Relaxed structures from a DFT study of interstitial H at the coincidence interface of RuAl(110) with Ti-terminated TiN(111)

They can include metastable forms and reference structures, such as a clean host or a free molecule. Learned potentials proposed many of the starting structures, and made any amorphous part.

A slab (Al78HN63Ru78Ti84, net moment 14.8 μB), relaxed in r2SCAN with the first 68 atoms held:
304
Lattice="-2.9827 8.4365 0 -17.8964 -4.2182 0 0 0 33.09" pbc="T T F"
N -14.542 -3.151 12.512
N -12.57 -0.913 12.497
N -15.535 -0.338 12.491
N -18.515 0.248 12.505
N -10.617 1.309 12.548
N -13.598 1.882 12.526
N -16.556 2.457 12.535
N -11.647 4.104 12.512
N -14.607 4.693 12.485
N -3.623 5.074 12.537
N -17.485 -2.55 12.551
N -9.612 -1.518 12.564
N -4.587 0.071 12.612
N -7.617 0.705 12.587
N -2.596 2.283 12.603
N -5.631 2.909 12.602
N -19.497 3.048 12.554
N -8.658 3.514 12.564
N -6.622 5.694 12.595
N -9.627 6.313 12.62
N -4.571 7.875 12.579
Ti -11.995 2.434 13.645
Ti -12.896 -2.577 13.671
Ti -15.791 -1.997 13.681
Ti -18.78 -1.41 13.663
Ti -7.98 -0.923 13.706
Ti -10.929 -0.317 13.71
Ti -13.887 0.222 13.735
Ti -16.855 0.752 13.744
Ti -19.837 1.321 13.712
Ti -8.972 1.828 13.741
Ti -14.958 3.036 13.662
Ti -3.946 3.429 13.73
Ti -17.883 3.623 13.701
Ti -20.792 4.231 13.72
Ti -12.997 5.222 13.688
Ti -4.922 6.165 13.694
Ti -7.95 6.827 13.738
Ti -2.849 0.608 13.771
Ti -5.904 1.201 13.764
Ti -7.011 4.033 13.758
Ti -10.038 4.619 13.76
Ru -15.47 -3.628 15.797
Ru -12.335 0.42 15.821
Ru -9.36 0.365 15.821
Ru -15.378 0.53 15.838
Ru -18.414 0.641 15.845
Ru -15.34 4.634 15.788
Ru -6.486 0.363 15.936
Ru -0.652 0.641 15.897
Ru -12.19 4.625 15.875
Ru -6.302 4.822 15.922
Ru -3.452 4.836 15.864
Al -13.932 -1.593 16.047
Ru -3.638 0.549 16
Ru -9.165 4.659 15.965
Al -10.859 -1.746 16.077
Al -17.003 -1.483 16.068
Al -13.752 2.548 16.07
Al -10.732 2.527 16.069
Al -7.798 2.546 16.138
Al -16.845 2.63 16.089
Al -2.088 2.718 16.123
Al -19.919 2.755 16.115
Al -7.808 -1.767 16.24
Al -4.996 2.647 16.172
Al -4.99 6.977 16.248
Al -7.888 6.814 16.363
Ti -17.89 -4.203 6.531
Ti -12.9 -2.586 6.501
Ti -15.892 -1.993 6.508
Ti -18.882 -1.392 6.532
Ti -7.923 -0.964 6.541
Ti -10.908 -0.364 6.515
Ti -13.898 0.226 6.502
Ti -16.889 0.818 6.509
Ti -19.877 1.419 6.529
Ti -8.919 1.845 6.539
Ti -11.901 2.445 6.517
Ti -14.89 3.04 6.505
Ti -17.882 3.633 6.511
Ti -9.914 4.658 6.541
Ti -12.896 5.257 6.517
Ti -2.975 0.623 6.551
Ti -5.945 1.236 6.555
Ti -3.969 3.437 6.552
Ti -6.941 4.049 6.556
Ti -4.961 6.248 6.55
Ti -7.932 6.863 6.556
N -16.224 -3.674 7.629
N -11.242 -2.048 7.624
N -14.23 -1.455 7.616
N -17.218 -0.861 7.63
N -9.254 0.165 7.649
N -12.239 0.762 7.623
N -15.228 1.354 7.616
N -18.214 1.952 7.63
N -10.25 2.979 7.648
N -13.235 3.574 7.622
N -16.222 4.166 7.616
N -11.243 5.792 7.648
N -6.276 -0.438 7.675
N -1.311 1.149 7.657
N -4.291 1.76 7.677
N -7.271 2.373 7.673
N -2.308 3.96 7.654
N -5.289 4.572 7.675
N -8.266 5.185 7.672
N -3.3 6.775 7.656
N -6.281 7.387 7.677
Ti -14.565 -3.139 8.823
Ti -17.542 -2.546 8.846
Ti -9.59 -1.515 8.846
Ti -12.573 -0.921 8.824
Ti -15.56 -0.326 8.828
Ti -18.543 0.272 8.846
Ti -10.586 1.294 8.848
Ti -13.571 1.888 8.825
Ti -16.553 2.481 8.828
Ti -19.532 3.083 8.848
Ti -14.569 4.705 8.827
Ti -4.623 0.086 8.899
Ti -7.605 0.695 8.878
Ti -2.628 2.278 8.875
Ti -5.613 2.891 8.89
Ti -8.599 3.507 8.881
Ti -11.586 4.111 8.851
Ti -3.628 5.094 8.871
Ti -6.613 5.707 8.886
Ti -9.594 6.317 8.874
Ti -4.621 7.908 8.876
N -12.906 -2.599 10.072
N -15.878 -2.01 10.081
N -18.864 -1.41 10.103
N -7.937 -0.978 10.125
N -10.921 -0.377 10.089
N -13.901 0.212 10.072
N -2.961 0.61 10.137
N -16.877 0.803 10.078
N -5.95 1.226 10.148
N -19.859 1.403 10.101
N -8.936 1.835 10.119
N -11.922 2.431 10.083
N -14.906 3.019 10.069
N -3.962 3.416 10.127
N -17.876 3.614 10.081
N -6.954 4.036 10.138
N -20.852 4.217 10.106
N -9.935 4.65 10.119
N -12.913 5.249 10.086
N -4.951 6.236 10.129
N -7.938 6.85 10.146
Ti -16.206 -3.687 11.35
Ti -11.242 -2.051 11.326
Ti -14.215 -1.462 11.313
Ti -17.205 -0.879 11.325
Ti -12.261 0.762 11.334
Ti -15.223 1.345 11.343
Ti -10.28 2.971 11.347
Ti -13.266 3.564 11.31
Ti -16.227 4.158 11.315
Ti -6.28 -0.448 11.389
Ti -9.279 0.17 11.362
Ti -1.287 1.131 11.378
Ti -4.27 1.754 11.418
Ti -18.197 1.917 11.351
Ti -7.277 2.36 11.392
Ti -2.309 3.938 11.36
Ti -5.303 4.562 11.386
Ti -8.296 5.195 11.407
Ti -11.267 5.785 11.374
Ti -3.272 6.752 11.365
Ti -6.266 7.378 11.399
Al -16.867 4.732 18.046
Al -16.9 -3.651 18.085
Ru -15.395 -1.577 18.088
Ru -12.378 -1.64 18.081
Ru -18.39 -1.536 18.136
Al -10.866 0.449 18.07
Al -16.879 0.546 18.072
Al -13.86 0.484 18.059
Ru -15.347 2.604 18.096
Ru -12.338 2.562 18.107
Ru -9.368 2.568 18.146
Ru -18.371 2.663 18.112
Al -13.844 4.673 18.061
Al -1.974 4.785 18.099
Ru -9.386 -1.673 18.151
Al -7.917 0.464 18.153
Al -4.97 0.513 18.221
Al -1.992 0.569 18.17
Ru -6.415 2.606 18.187
Ru -3.46 2.655 18.175
Al -10.841 4.656 18.15
Al -7.854 4.699 18.209
Al -4.912 4.752 18.167
Ru -3.455 6.902 18.183
Ru -9.395 6.784 18.278
Ru -6.41 6.863 18.28
Al -16.864 -1.581 20.232
Al -13.878 -1.605 20.206
Al -10.899 -1.627 20.236
Ru -18.357 0.532 20.218
Ru -15.365 0.51 20.198
Ru -12.378 0.485 20.201
Ru -9.409 0.48 20.239
Ru -0.455 0.542 20.244
Al -16.857 2.624 20.216
Al -13.864 2.599 20.218
Ru -18.352 4.743 20.198
Ru -15.366 4.713 20.191
Ru -12.384 4.692 20.226
Al -7.93 -1.628 20.315
Ru -6.433 0.494 20.287
Ru -3.442 0.526 20.291
Al -19.839 2.643 20.263
Al -10.882 2.591 20.252
Al -7.908 2.599 20.294
Al -4.928 2.623 20.302
Al -1.955 2.64 20.278
Ru -9.392 4.699 20.28
Ru -6.402 4.725 20.291
Ru -3.431 4.749 20.258
Al -4.911 6.855 20.335
Al -7.905 6.83 20.361
Al -16.849 -3.698 22.333
Ru -15.364 -1.597 22.34
Ru -12.39 -1.61 22.341
Al -16.854 0.513 22.318
Al -13.874 0.503 22.314
Al -10.902 0.495 22.337
Ru -15.365 2.614 22.335
Al -16.857 4.726 22.312
Al -13.881 4.713 22.324
Ru -18.345 -1.589 22.365
Ru -9.418 -1.616 22.379
Al -7.923 0.496 22.372
Al -4.932 0.505 22.39
Al -1.939 0.519 22.37
Ru -18.343 2.624 22.353
Ru -12.385 2.604 22.352
Ru -9.405 2.606 22.385
Ru -6.415 2.613 22.413
Ru -3.44 2.623 22.404
Al -10.904 4.712 22.356
Al -7.905 4.72 22.386
Al -4.916 4.733 22.386
Al -1.94 4.735 22.353
Ru -9.411 6.824 22.416
Ru -6.411 6.838 22.426
Ru -3.422 6.847 22.397
Al -13.876 -1.602 24.447
Ru -18.339 0.512 24.436
Ru -15.365 0.508 24.425
Ru -12.391 0.503 24.434
Al -16.852 2.617 24.446
Al -13.878 2.612 24.448
Ru -18.341 4.73 24.431
Ru -15.37 4.722 24.426
Ru -12.395 4.717 24.446
Al -16.85 -1.598 24.46
Al -10.906 -1.607 24.463
Al -7.926 -1.608 24.494
Ru -9.416 0.501 24.452
Ru -6.428 0.502 24.477
Ru -3.432 0.509 24.478
Ru -0.439 0.515 24.45
Al -19.826 2.622 24.478
Al -10.902 2.611 24.475
Al -7.912 2.615 24.494
Al -4.926 2.616 24.535
Al -1.94 2.621 24.48
Ru -9.411 4.719 24.464
Ru -6.415 4.725 24.486
Ru -3.425 4.729 24.474
Al -7.914 6.833 24.513
Al -4.914 6.839 24.509
Al -16.84 -3.7 26.535
Ru -15.359 -1.598 26.548
Ru -12.389 -1.6 26.549
Al -16.855 0.497 26.525
Al -13.88 0.507 26.522
Al -10.903 0.515 26.536
Al -7.934 0.496 26.546
Al -4.933 0.501 26.549
Al -1.926 0.493 26.545
Ru -15.372 2.612 26.541
Al -16.85 4.732 26.522
Al -13.892 4.72 26.528
Al -10.907 4.718 26.547
Al -1.916 4.739 26.538
Al -4.914 4.754 26.547
Ru -18.358 -1.604 26.555
Ru -9.424 -1.611 26.568
Ru -18.327 2.626 26.555
Ru -12.398 2.613 26.556
Ru -9.394 2.615 26.568
Ru -6.442 2.618 26.647
Ru -3.406 2.618 26.64
Al -7.925 4.741 26.553
Ru -9.42 6.836 26.588
Ru -6.418 6.841 26.596
Ru -3.407 6.843 26.583
H -4.921 2.983 27.532
